Relaxed surfaces of P4Ga2SrS2Ba4H2Li2 (Pm)

Miller indices refer to the conventional cell with roughly a = 7.4 Å, b = 4.3 Å, c = 25.4 Å, beta = 95.6°. A slab's termination, or an adsorbate's site, needn't be the most stable one. Unless it was free, the lattice is the bulk crystal's, which may come from another functional.

A (001) slab (8 Ba, 4 Ga, 4 H, 4 Li, 8 P, 4 S and 2 Sr atoms), relaxed in r2SCAN with the first 20 atoms held:
34
Lattice="4.2458 0 0 0 7.5594 0 0 0 39.8133" pbc="T T F"
Ba 0 2.564 12.792
Ba 2.123 6.32 12.774
P 2.123 1.226 14.79
P 0 5.207 14.947
Ga 0 0.022 15.555
Li 2.123 3.858 15.62
Li 2.123 1.242 17.281
Ga 0 5.08 17.347
P 0 7.454 17.957
P 2.123 3.874 18.112
Ba 0 2.538 20.107
Ba 2.123 6.339 20.126
S 0 5.04 22.043
S 2.123 1.277 22.072
Sr 2.123 3.782 23.782
Sr 0 7.557 23.785
P 2.123 6.236 25.607
P 0 2.661 25.744
Li 2.123 1.31 26.414
Ga 0 5.034 26.373
H 0 2.615 7.988
H 2.123 6.391 7.986
Ba 2.123 1.325 8.915
Ba 0 5.108 8.91
S 2.123 3.827 10.844
S 0 0.063 10.854
Ga 0 2.538 28.145
Li 2.123 6.256 28.097
P 0 4.904 28.77
P 2.123 1.341 28.911
Ba 0 0.014 30.88
Ba 2.123 3.8 30.941
H 0 2.499 31.822
H 2.123 6.314 31.835

A (102) slab (16 Ba, 8 Ga, 8 H, 8 Li, 16 P, 8 S and 4 Sr atoms), relaxed in r2SCAN with the first 27 atoms held:
68
Lattice="4.2458 0 0 0 31.2397 0 0 0 28.0377" pbc="T T F"
H 2.123 20.891 11.866
Li 2.123 29.735 11.921
P 0 8.946 12.187
Sr 2.123 2.065 12.465
S 0 4.211 12.515
Ba 2.123 6.526 12.499
P 0 31.053 12.654
Li 2.123 10.266 12.914
H 2.123 23.743 12.914
Ba 0 25.296 13.383
P 2.123 27.693 13.355
Ga 0 29.002 13.911
Li 2.123 13.118 14.127
Ba 2.123 16.858 14.541
S 0 19.176 14.526
Ba 2.123 21.489 14.473
P 0 14.436 14.857
Ga 0 0.641 14.966
H 0 23.059 14.955
P 2.123 1.954 15.521
Sr 0 4.203 15.577
Ba 0 8.673 15.584
P 2.123 11.074 15.553
S 2.123 6.34 15.659
H 0 25.879 16.009
Ga 0 12.388 16.113
P 0 29.833 16.217
Ba 2.123 12.429 8.249
S 0 14.685 8.221
Li 2.123 8.923 8.275
Ba 2.123 16.932 8.263
H 0 18.438 8.644
P 0 10.089 8.658
Ba 0 4.325 9.35
P 2.123 6.743 9.336
S 2.123 2.043 9.426
Ga 0 27.739 9.442
P 2.123 29.002 9.354
Sr 0 31.232 9.507
Ga 0 8.042 9.928
H 0 21.743 9.912
Ba 2.123 23.188 10.231
P 0 25.628 10.175
Ga 0 10.969 10.919
Li 2.123 26.832 10.922
Ba 0 19.38 11.231
S 2.123 16.998 11.318
P 2.123 12.291 11.422
Ba 0 14.667 11.443
Ba 2.123 27.367 16.596
Li 2.123 31.129 16.858
Ga 0 15.31 17.133
Ba 0 23.642 17.592
P 2.123 16.594 17.719
Ba 0 19.087 17.689
S 2.123 21.342 17.658
Li 2.123 2.904 17.93
H 2.123 25.1 18.029
P 0 13.207 18.376
P 0 4.159 18.652
Sr 2.123 6.389 18.658
S 0 8.508 18.738
Ba 2.123 10.82 18.743
Li 2.123 14.382 18.753
H 2.123 28.347 19.141
Ga 0 2.093 19.48
Ba 0 29.772 19.472
P 2.123 0.838 19.59
